Relaxed surfaces of K4SrU3O12 (Im-3m)

Miller indices refer to the conventional cell with roughly a = 8.7 Å. A slab's termination, or an adsorbate's site, needn't be the most stable one. Unless it was free, the lattice is the bulk crystal's, which may come from another functional.

A (100) slab (12 K, 36 O, 3 Sr and 9 U atoms), relaxed in r2SCAN with the first 27 atoms held:
60
Lattice="8.7023 0 0 0 8.7023 0 0 0 28.3654" pbc="T T F"
O 0 0 11.883
O 4.351 0 12.131
K 2.176 2.176 12.131
K 6.527 2.176 12.131
O 0 4.351 12.131
K 2.176 6.527 12.131
K 6.527 6.527 12.131
O 4.351 4.351 12.379
Sr 0 0 14.307
O 2.424 0 14.307
U 4.351 0 14.307
O 6.279 0 14.307
O 4.351 2.176 14.307
O 0 2.424 14.307
U 0 4.351 14.307
O 2.176 4.351 14.307
U 4.351 4.351 14.307
O 6.527 4.351 14.307
O 0 6.279 14.307
O 4.351 6.527 14.307
O 4.351 4.351 16.234
O 4.351 0 16.482
K 2.176 2.176 16.482
K 6.527 2.176 16.482
O 0 4.351 16.482
K 2.176 6.527 16.482
K 6.527 6.527 16.482
O 4.351 0 7.944
O 0 4.351 7.944
O 0 0 8.01
K 2.031 2.031 8.063
K 6.671 2.031 8.063
K 2.031 6.671 8.063
K 6.671 6.671 8.063
O 2.151 0 9.946
U 4.351 0 9.926
O 6.551 0 9.946
O 4.351 1.99 9.873
O 0 2.151 9.946
U 0 4.351 9.926
O 1.99 4.351 9.873
O 6.713 4.351 9.873
O 0 6.551 9.946
O 4.351 6.713 9.873
U 0 0 9.957
Sr 4.351 4.351 10.073
O 0 0 16.8
O 2.271 0 18.562
U 4.351 0 18.606
O 6.431 0 18.562
O 4.351 1.913 18.602
O 0 2.271 18.562
U 0 4.351 18.606
O 1.913 4.351 18.602
O 6.789 4.351 18.602
O 0 6.431 18.562
O 4.351 6.789 18.602
U 0 0 18.698
Sr 4.351 4.351 18.701
O 0 0 20.495

A (100) slab (12 K, 36 O, 3 Sr and 9 U atoms), relaxed in r2SCAN:
60
Lattice="8.7023 0 0 0 8.7023 0 0 0 28.6134" pbc="T T F"
K 6.491 1.515 7.842
K 2.212 7.187 7.842
O 4.351 0 8.021
O 0 0 8.056
O 8.443 2.319 9.906
O 1.911 4.154 9.864
O 6.791 4.548 9.864
O 0.259 6.383 9.906
U 0 0 9.95
U 4.351 0 9.973
O 2.077 0.143 10.023
O 4.63 1.958 10.001
U 0 4.351 9.986
Sr 4.351 4.351 9.983
O 4.072 6.745 10.001
O 6.625 8.559 10.023
O 0 0 11.883
O 4.351 0 12.129
K 6.511 2.14 12.126
K 2.196 2.155 12.114
O 0 4.351 12.141
K 6.506 6.548 12.114
K 2.192 6.562 12.126
O 4.351 4.351 12.359
Sr 0 0 14.307
O 2.428 0 14.307
U 4.351 0 14.307
O 6.275 0 14.307
O 4.351 2.178 14.307
O 0 2.428 14.307
U 0 4.351 14.307
O 2.191 4.351 14.307
U 4.351 4.351 14.307
O 6.511 4.351 14.307
O 0 6.275 14.307
O 4.351 6.524 14.307
O 4.351 4.351 16.255
O 4.351 0 16.484
K 2.192 2.14 16.488
K 6.506 2.155 16.499
O 0 4.351 16.472
K 2.196 6.548 16.499
K 6.511 6.562 16.488
O 0 0 16.731
U 4.351 0 18.641
O 6.625 0.143 18.591
O 4.072 1.958 18.612
U 0 4.351 18.628
Sr 4.351 4.351 18.63
O 4.63 6.745 18.612
O 2.077 8.559 18.591
U 0 0 18.663
O 0.259 2.319 18.708
O 6.791 4.154 18.75
O 1.911 4.548 18.75
O 8.443 6.383 18.708
O 0 0 20.558
O 4.351 0 20.592
K 2.212 1.515 20.771
K 6.491 7.187 20.771

A (210) slab (24 K, 72 O, 6 Sr and 18 U atoms), relaxed in r2SCAN:
120
Lattice="8.7023 0 0 0 19.4588 0 0 0 27.2353" pbc="T T F"
K 6.358 6.888 8.095
O 4.332 2.203 8.167
O 0.118 11.668 8.221
K 2.114 16.608 8.164
O 8.531 2.126 8.31
O 1.984 13.778 8.339
O 6.467 4.179 8.485
U 4.272 3.937 8.808
U 0.043 13.481 8.801
Sr 4.372 13.662 8.82
K 6.398 0.407 8.885
O 2.063 3.826 8.89
U 8.608 3.885 8.856
O 6.749 13.35 8.89
O 0.148 18.312 8.992
O 4.053 18.273 8.968
O 4.623 8.892 9.105
O 8.649 5.78 9.155
O 4.238 5.824 9.322
K 2.137 0.815 9.524
O 0 15.336 9.582
K 2.184 10.684 9.832
K 6.563 10.768 9.886
O 4.25 15.63 9.97
O 6.557 17.651 10.591
O 4.438 3.413 10.697
O 6.366 7.567 10.736
U 4.391 7.856 10.726
O 2.44 8.103 10.723
O 4.22 12.29 10.743
U 4.294 17.481 10.73
U 8.628 17.51 10.689
Sr 0.095 7.658 10.78
O 0.347 12.659 10.818
O 8.509 3.355 10.875
O 2.01 17.33 10.867
K 6.523 14.655 11.633
O 4.188 19.243 11.586
O 0.047 0.117 11.66
O 8.629 9.926 11.748
K 2.129 14.648 11.71
K 2.248 4.773 11.777
K 6.475 4.885 11.835
O 4.586 9.726 11.95
O 8.446 16.618 12.394
O 4.228 6.792 12.525
O 6.601 11.867 12.508
Sr 4.352 1.92 12.596
O 1.887 2.131 12.55
U 4.404 11.7 12.625
U 8.686 1.96 12.664
U 0.055 11.662 12.653
O 4.528 16.614 12.658
O 6.786 1.878 12.845
O 0.231 6.441 12.758
O 2.215 11.459 12.775
O 4.288 13.683 13.341
O 0.138 13.366 13.523
K 2.248 8.74 13.592
K 6.599 8.773 13.643
K 2.147 18.489 13.616
K 6.498 18.483 13.619
O 4.49 4.147 13.713
O 8.64 3.83 13.894
O 2.435 15.635 14.39
O 6.566 6.054 14.461
O 4.582 11.072 14.477
O 0.177 0.899 14.577
U 0.053 5.813 14.611
U 4.406 5.851 14.583
Sr 0.001 15.593 14.639
U 4.335 15.553 14.572
O 2.25 5.646 14.728
O 8.579 10.721 14.71
O 6.238 15.382 14.685
O 4.095 0.895 14.842
O 0.234 7.787 15.285
K 2.123 12.628 15.4
K 6.48 2.865 15.525
O 4.278 7.587 15.487
K 6.599 12.74 15.458
K 2.172 2.858 15.603
O 4.398 17.396 15.576
O 8.539 17.729 15.649
O 6.362 0.183 16.368
O 4.698 4.854 16.417
O 4.158 14.158 16.36
U 4.277 0.003 16.547
U 8.645 0.032 16.505
O 8.571 5.223 16.492
O 6.792 9.41 16.512
U 0.04 9.657 16.509
O 2.015 9.946 16.499
Sr 4.446 9.855 16.455
O 0.087 14.1 16.538
O 2.205 19.321 16.645
O 8.601 1.883 17.266
K 2.211 6.745 17.35
K 6.535 6.829 17.403
O 4.351 2.177 17.654
K 6.488 16.698 17.711
O 8.589 11.689 17.913
O 0.272 8.621 18.13
O 4.298 11.733 18.08
O 4.499 18.66 18.244
O 2.397 4.163 18.345
O 6.414 13.687 18.345
O 8.404 18.699 18.267
Sr 0.021 3.851 18.415
U 4.394 4.032 18.434
U 4.257 13.628 18.379
U 8.623 13.576 18.427
K 2.047 17.106 18.35
O 2.116 13.334 18.75
O 6.335 3.735 18.896
O 4.179 15.387 18.925
O 4.469 5.845 19.015
K 6.465 0.904 19.071
K 2.007 10.625 19.141
O 8.683 15.31 19.068

A (310) slab (16 K, 48 O, 4 Sr and 12 U atoms), relaxed in r2SCAN with the first 24 atoms held:
80
Lattice="8.7023 0 0 -4.3511 13.7595 0 0 0 26.5676" pbc="T T F"
O 4.351 11.774 11.673
O 0 4.816 11.908
O 0 11.696 11.908
O 4.351 5.051 11.986
K 2.176 0 12.596
K 6.527 0 12.596
O -2.176 6.88 12.596
U 0 6.88 12.596
O 2.176 6.88 12.596
U 4.351 6.88 12.596
O 4.351 8.708 13.205
O 0 2.064 13.284
O 0 8.944 13.284
O 4.351 1.986 13.519
K 2.176 4.128 13.972
K 6.527 4.128 13.972
O -1.928 11.008 13.972
U 0 11.008 13.972
O 1.928 11.008 13.972
Sr 4.351 11.008 13.972
O 0 6.27 14.424
O 4.351 6.192 14.66
O 0 13.071 14.66
O 4.351 13.307 14.738
O 4.351 13.037 8.074
O 0 13.351 8.138
O 4.351 6.205 8.237
Sr 0 8.451 8.434
K 2.02 1.025 8.458
K 6.682 1.025 8.458
O -2.356 8.054 8.515
O 2.356 8.054 8.515
U 4.351 8.091 8.534
O 4.351 10.009 9.149
O 0 3.477 9.226
O 0 10.531 9.323
U 4.351 12.326 9.811
U 0 12.44 9.847
K 2.111 5.544 9.877
K 6.592 5.544 9.877
O -2.25 12.415 9.928
O 2.25 12.415 9.928
O 0 0.714 10.492
O 4.351 0.471 10.698
O 0 7.448 10.734
O 4.351 7.578 10.672
U 0 2.77 11.065
O 1.987 2.813 11.095
O 6.716 2.813 11.095
K -2.182 9.691 11.064
K 2.182 9.691 11.064
Sr 4.351 2.728 11.239
K -2.206 8.387 15.132
K 2.206 8.387 15.132
U 0 1.442 15.259
U 4.351 1.359 15.335
O 2.256 1.46 15.344
O 6.446 1.46 15.344
O 0 3.354 15.99
O 0 10.089 16.033
O 4.351 9.993 16.169
O 4.351 3.573 16.292
Sr 0 5.633 16.65
U 4.351 5.569 16.676
K -2.279 12.511 16.835
K 2.279 12.511 16.835
O 2.448 5.474 16.86
O 6.255 5.474 16.86
O 0 0.888 17.166
O 4.351 0.855 17.188
O 4.351 7.558 17.54
K 2.118 2.465 17.748
K 6.584 2.465 17.748
O 0 7.806 17.779
O -2.212 9.594 18.103
O 2.212 9.594 18.103
U 4.351 9.574 18.078
U 0 9.662 18.052
O 0 11.443 18.473
O 4.351 11.354 18.612
